Relaxed surfaces of ZrO2 (P21/c)

Miller indices refer to the conventional cell with roughly a = 5.1 Å, b = 5.2 Å, c = 5.3 Å, beta = 99.2°. A slab's termination, or an adsorbate's site, needn't be the most stable one. Unless it was free, the lattice is the bulk crystal's, which may come from another functional.

A (11-1) slab (48 O and 24 Zr atoms), relaxed in r2SCAN with the first 24 atoms held:
72
Lattice="6.7828 0 0 3.2545 6.5789 0 0 0 33.358" pbc="T T F"
O 8.46 4.147 13.85
O 4.503 4.935 14.232
O 6.751 1.782 14.41
Zr 6.498 4.01 14.747
O 6.696 6.047 14.912
Zr 1.479 0.37 15.015
Zr 4.756 1.043 15.169
O 2.794 1.945 15.271
Zr 2.992 3.982 15.436
O 9.522 6.21 15.773
O 4.987 3.057 15.951
O 7.813 3.845 16.334
O 4.932 6.576 17.024
O 4.503 0.785 17.407
O 3.223 4.211 17.585
Zr 9.752 6.438 17.922
O 6.696 1.897 18.087
Zr 4.734 2.799 18.189
Zr 8.011 3.471 18.343
O 6.049 4.373 18.446
Zr 6.247 6.411 18.611
O 2.739 2.059 18.948
O 8.241 5.485 19.126
O 4.284 6.273 19.508
O 5.075 5.802 7.512
O 4.819 0.088 7.954
O 3.32 3.442 8.049
Zr 3.31 5.7 8.401
O 6.994 1.244 8.452
O 6.37 3.638 8.633
Zr 4.979 2.04 8.67
Zr 1.535 2.755 8.948
Zr 6.458 5.705 8.932
O 3.003 1.301 9.469
O 8.47 4.744 9.656
O 4.511 5.561 10.002
O 5.223 1.777 10.645
O 1.244 2.489 11.033
O 6.713 5.922 11.244
Zr 3.244 1.55 11.576
O 3.432 3.603 11.742
Zr 8.243 4.551 11.816
Zr 4.751 5.177 12.003
O 9.568 6.103 12.102
Zr 6.521 1.55 12.275
O 6.265 3.763 12.599
O 1.719 0.639 12.782
O 4.57 1.395 13.149
O 4.919 2.447 20.209
O 7.77 3.203 20.576
O 3.225 0.078 20.759
Zr 2.968 2.291 21.083
O 3.177 4.318 21.256
Zr 7.993 5.244 21.355
Zr 4.501 5.869 21.542
O 6.058 0.238 21.616
Zr 6.246 2.292 21.782
O 6.031 4.499 22.114
O 1.463 1.352 22.325
O 4.266 2.064 22.713
O 8.234 4.86 23.356
O 4.275 5.677 23.702
O 6.487 2.541 23.889
Zr 1.172 1.086 24.41
Zr 6.286 4.715 24.426
O 3.12 0.204 24.725
Zr 4.511 1.801 24.688
O 2.496 2.598 24.906
Zr 2.651 4.721 24.957
O 6.169 0.4 25.309
O 4.671 3.754 25.404
O 7.67 4.619 25.846
